Relaxed point defects in Mg5Ag3 (I4/mcm)

Each is one defect in a periodic cell, named by the atoms that it adds and removes. Nearby atoms may have rearranged, and its site needn't be the most stable one. Unless it was free, the lattice is the bulk crystal's, which may come from another functional.

One Mg vacancy (Ag18Mg29), relaxed in r2SCAN:
47
Lattice="0 10.7177 0 5.3588 -5.3588 8.0829 21.4353 0 16.1658" pbc="T T T"
Ag 1.831 3.528 2.53
Mg 2.401 0.814 2.723
Mg 3.006 6.197 2.673
Ag 3.592 8.95 2.776
Ag 5.359 5.359 4.046
Mg 5.359 0 4.238
Mg 6.208 2.975 5.441
Mg 4.51 7.743 5.441
Ag 7.121 8.956 5.597
Ag 5.359 5.359 6.731
Mg 5.359 0 7.249
Ag 8.95 7.126 8.001
Mg 6.197 -3.006 8.104
Mg 8.364 -0.838 8.104
Mg 9.904 2.401 8.054
Mg 7.76 4.545 8.054
Ag 7.19 1.831 8.248
Ag 10.718 0 9.43
Mg 10.718 5.359 9.43
Mg 9.904 -2.401 10.806
Mg 13.071 -0.838 10.756
Mg 11.531 2.401 10.806
Mg 13.675 4.545 10.806
Ag 12.485 7.126 10.859
Ag 16.076 5.359 12.129
Ag 14.315 -1.762 13.263
Mg 13.101 0.849 13.42
Mg 15.228 2.975 13.42
Mg 16.925 7.743 13.42
Mg 13.693 6.208 13.523
Mg 16.076 0 14.622
Ag 16.076 5.359 14.814
Ag 17.844 -1.767 16.084
Mg 19.034 0.814 16.137
Mg 16.89 2.957 16.137
Mg 18.43 6.197 16.187
Mg 20.597 8.364 16.187
Ag 19.604 3.528 16.331
Ag 21.435 0 17.513
Ag 19.604 -3.528 18.695
Mg 22.274 -2.353 18.839
Mg 20.597 2.353 18.839
Mg 21.435 5.359 19.694
Ag 23.197 -3.597 21.346
Mg 24.41 4.51 21.503
Mg 23.819 -0.849 21.606
Ag 25.032 1.762 21.763
